Relaxed structures: P-3m1 TiSe2(0001) on Cmcm BaPdS2(110)

13 cells of TiSe2(0001) on 4 of BaPdS2(110), with [2-750] along [1-10]; the film is strained by +1.2% and −1.2% in the plane and +0.5% along its normal. The learned potential PET-MAD placed the film on the substrate, for up to three pairs of terminations. DFT then relaxed up to 6 Å on each side of the interface, with the rest of the substrate held and the rest of the film rigid, and the same atoms of each slab alone.

The interface (32 Ba, 32 Pd, 64 S, 52 Se and 26 Ti atoms), relaxed in r2SCAN+rVV10:
206
Lattice="0 12.6375 0 -11.2096 -6.3187 0 0 0 46.08" pbc="T T F"
S -7.006 -1.966 6.542
S -7.006 4.353 6.542
S -1.401 4.353 6.542
S -1.401 10.671 6.542
Ba -7.003 1.13 6.752
Ba -1.399 1.13 6.752
Ba -7.003 7.449 6.752
Ba -1.399 7.449 6.752
S -9.805 -0.048 7.572
S -4.2 -0.048 7.572
S -9.805 6.271 7.572
S -4.2 6.271 7.572
Pd -11.199 -1.816 8.418
Pd -8.411 -1.811 8.422
Pd -5.594 -1.816 8.418
Pd -11.199 4.503 8.418
Pd -8.411 4.508 8.422
Pd -5.594 4.503 8.418
Pd -2.806 4.508 8.422
Pd -2.806 10.827 8.422
S -7.004 -3.523 9.29
S -7.004 2.796 9.29
S -1.399 2.796 9.29
S -1.399 9.114 9.29
S -9.807 -1.732 10.37
S -4.202 -1.732 10.37
S -9.807 4.587 10.37
S -4.202 4.587 10.37
Ba -9.806 -4.935 10.474
Ba -9.806 1.384 10.474
Ba -4.201 1.384 10.474
Ba -4.201 7.703 10.474
Ba -7.006 -2.197 12.178
Ba -7.006 4.122 12.178
Ba -1.401 4.122 12.178
Ba -1.401 10.44 12.178
S -7.006 0.945 12.268
S -1.401 0.945 12.268
S -7.006 7.264 12.268
S -1.401 7.264 12.268
S -9.808 -3.638 13.371
S -9.808 2.681 13.371
S -4.204 2.681 13.371
S -4.204 8.999 13.371
Pd -5.605 0.95 14.177
Pd -8.407 0.95 14.177
Pd -2.802 0.95 14.177
Pd 0 0.95 14.177
Pd -8.407 7.269 14.177
Pd -5.605 7.269 14.177
Pd -2.802 7.269 14.177
Pd 0 7.269 14.177
S -7.006 -0.781 14.984
S -1.401 -0.781 14.984
S -7.006 5.538 14.984
S -1.401 5.538 14.984
S -9.808 -5.364 16.087
S -9.808 0.955 16.087
S -4.204 0.955 16.087
S -4.204 7.274 16.087
Ba -9.808 -2.222 16.177
Ba -4.204 -2.222 16.177
Ba -9.808 4.097 16.177
Ba -4.204 4.097 16.177
Ba -7.006 0.487 17.898
Ba -1.401 0.487 17.898
Ba -7.006 6.806 17.898
Ba -1.401 6.806 17.898
S -7.006 -2.689 17.988
S -7.006 3.629 17.988
S -1.401 3.629 17.988
S -1.401 9.948 17.988
S -9.808 -0.954 19.091
S -4.204 -0.954 19.091
S -9.808 5.365 19.091
S -4.204 5.365 19.091
Pd -8.407 -2.684 19.898
Pd -5.605 -2.684 19.898
Pd -8.407 3.634 19.898
Pd -5.605 3.634 19.898
Pd -2.802 3.634 19.898
Pd 0 3.634 19.898
Pd -2.802 9.953 19.898
Pd 0 9.953 19.898
S -7.006 1.904 20.704
S -1.401 1.904 20.704
S -7.006 8.223 20.704
S -1.401 8.223 20.704
S -9.808 -2.679 21.807
S -9.808 3.639 21.807
S -4.204 3.639 21.807
S -4.204 9.958 21.807
Ba -9.808 0.463 21.897
Ba -4.204 0.463 21.897
Ba -9.808 6.782 21.897
Ba -4.204 6.782 21.897
S -1.374 -0.057 23.62
Ba -7.021 3.15 23.629
S -7.022 6.273 23.622
Ba -7.014 -3.171 23.677
S -6.993 -0.056 23.656
Ba -1.373 3.147 23.656
S -1.421 6.273 23.663
Ba -1.401 9.468 23.664
S -9.808 -4.545 24.837
S -9.805 1.736 24.799
S -4.194 1.739 24.756
S -4.213 8.101 24.825
Pd -8.394 -0.012 25.614
Pd -5.592 0.014 25.616
Pd -2.774 0.009 25.58
Pd -11.207 6.311 25.603
Pd -8.41 6.319 25.597
Pd -5.63 6.348 25.59
Pd -0.009 6.316 25.612
Pd -2.813 6.354 25.629
S -7.013 4.594 26.448
S -6.992 -1.706 26.509
S -1.415 4.617 26.488
S -1.39 10.919 26.48
S -9.806 0.07 27.444
S -4.148 0.151 27.428
Ba -4.216 3.392 27.359
S -9.807 6.379 27.439
S -4.258 6.466 27.445
Ba -9.748 3.27 27.513
Ba -9.833 -3.008 27.608
Ba -4.221 9.7 27.562
Se -9.332 -4.804 30.538
Se -8.467 -1.4 30.503
Se -5.04 -0.436 30.533
Se -1.573 0.549 30.504
Se -11.073 1.045 30.504
Se -7.614 2.01 30.469
Se -0.712 3.945 30.501
Se -6.737 5.406 30.499
Se -3.288 6.371 30.541
Se -5.894 8.8 30.495
Se -2.426 9.78 30.507
Se -4.157 2.961 30.571
Se -10.218 4.459 30.557
Ti -3.026 -0.891 32.043
Ti -9.073 0.565 32.022
Ti -8.162 3.964 32.038
Ti -3.873 8.324 32.049
Ti -9.899 -2.829 32.057
Ti -6.461 -1.879 32.061
Ti -5.625 1.497 32.062
Ti -2.123 2.482 32.074
Ti -4.746 4.951 32.066
Ti -1.298 5.903 32.052
Ti -10.806 6.401 32.072
Ti -7.332 7.343 32.054
Ti -0.421 9.288 32.08
Se -7.902 -3.331 33.564
Se -4.457 -2.362 33.558
Se -10.489 -0.886 33.553
Se -7.071 0.075 33.552
Se -3.606 1.049 33.558
Se -0.138 2.032 33.579
Se -9.621 2.505 33.553
Se -6.188 3.47 33.561
Se -2.725 4.448 33.562
Se -8.771 5.908 33.552
Se -5.324 6.891 33.565
Se -1.874 7.855 33.568
Se -1.024 11.257 33.565
Se -9.358 -4.767 36.6
Se -8.496 -1.364 36.6
Se -5.047 -0.392 36.6
Se -1.598 0.58 36.6
Se -11.083 1.066 36.6
Se -7.634 2.038 36.6
Se -4.185 3.01 36.6
Se -0.736 3.982 36.6
Se -10.22 4.468 36.6
Se -6.771 5.44 36.6
Se -3.322 6.413 36.6
Se -5.909 8.843 36.6
Se -2.46 9.815 36.6
Ti -9.946 -2.804 38.119
Ti -6.497 -1.832 38.119
Ti -3.047 -0.86 38.119
Ti -9.083 0.598 38.119
Ti -5.634 1.571 38.119
Ti -2.185 2.543 38.119
Ti -8.221 4.001 38.119
Ti -4.772 4.973 38.119
Ti -1.323 5.945 38.119
Ti -10.808 6.431 38.119
Ti -7.359 7.403 38.119
Ti -3.91 8.375 38.119
Ti -0.461 9.347 38.119
Se -7.936 -3.292 39.637
Se -4.487 -2.32 39.637
Se -10.523 -0.862 39.637
Se -7.073 0.11 39.637
Se -3.624 1.082 39.637
Se -0.175 2.055 39.637
Se -9.66 2.541 39.637
Se -6.211 3.513 39.637
Se -2.762 4.485 39.637
Se -8.798 5.943 39.637
Se -5.349 6.915 39.637
Se -1.9 7.887 39.637
Se -1.037 11.29 39.637

The strained slab of P-3m1 TiSe2(0001) alone (52 Se and 26 Ti atoms), relaxed in r2SCAN+rVV10:
78
Lattice="0 12.6375 0 -11.2096 -6.3187 0 0 0 22.4" pbc="T T F"
Se -9.332 -4.809 6.571
Se -8.47 -1.407 6.571
Se -5.021 -0.435 6.57
Se -1.572 0.537 6.571
Se -11.056 1.023 6.571
Se -7.608 1.995 6.571
Se -4.158 2.967 6.571
Se -0.709 3.94 6.571
Se -10.195 4.426 6.571
Se -6.745 5.397 6.57
Se -3.296 6.37 6.571
Se -5.884 8.8 6.571
Se -2.434 9.772 6.57
Ti -9.926 -2.852 8.093
Ti -6.477 -1.88 8.093
Ti -3.028 -0.908 8.092
Ti -9.064 0.551 8.094
Ti -5.614 1.523 8.092
Ti -2.165 2.495 8.092
Ti -8.201 3.953 8.093
Ti -4.753 4.925 8.092
Ti -1.303 5.898 8.093
Ti -10.788 6.383 8.093
Ti -7.339 7.355 8.092
Ti -3.89 8.328 8.091
Ti -0.441 9.3 8.092
Se -7.907 -3.336 9.611
Se -4.458 -2.365 9.609
Se -10.494 -0.906 9.61
Se -7.045 0.066 9.61
Se -3.596 1.038 9.61
Se -0.147 2.01 9.61
Se -9.632 2.497 9.611
Se -6.181 3.469 9.61
Se -2.733 4.441 9.61
Se -8.769 5.899 9.61
Se -5.321 6.871 9.61
Se -1.872 7.843 9.61
Se -1.009 11.245 9.61
Se -9.356 -4.783 12.671
Se -8.494 -1.38 12.671
Se -5.045 -0.408 12.671
Se -1.595 0.564 12.671
Se -11.081 1.05 12.671
Se -7.631 2.022 12.671
Se -4.182 2.994 12.671
Se -0.733 3.966 12.671
Se -10.218 4.452 12.671
Se -6.769 5.425 12.671
Se -3.32 6.397 12.671
Se -5.907 8.827 12.671
Se -2.458 9.799 12.671
Ti -9.943 -2.82 14.19
Ti -6.494 -1.848 14.19
Ti -3.045 -0.876 14.19
Ti -9.081 0.582 14.19
Ti -5.632 1.555 14.19
Ti -2.183 2.527 14.19
Ti -8.219 3.985 14.19
Ti -4.77 4.957 14.19
Ti -1.321 5.929 14.19
Ti -10.806 6.415 14.19
Ti -7.356 7.387 14.19
Ti -3.907 8.359 14.19
Ti -0.458 9.332 14.19
Se -7.933 -3.308 15.708
Se -4.484 -2.336 15.708
Se -10.52 -0.878 15.708
Se -7.071 0.094 15.708
Se -3.622 1.067 15.708
Se -0.173 2.039 15.708
Se -9.658 2.525 15.708
Se -6.209 3.497 15.708
Se -2.76 4.469 15.708
Se -8.796 5.927 15.708
Se -5.346 6.899 15.708
Se -1.897 7.871 15.708
Se -1.035 11.274 15.708
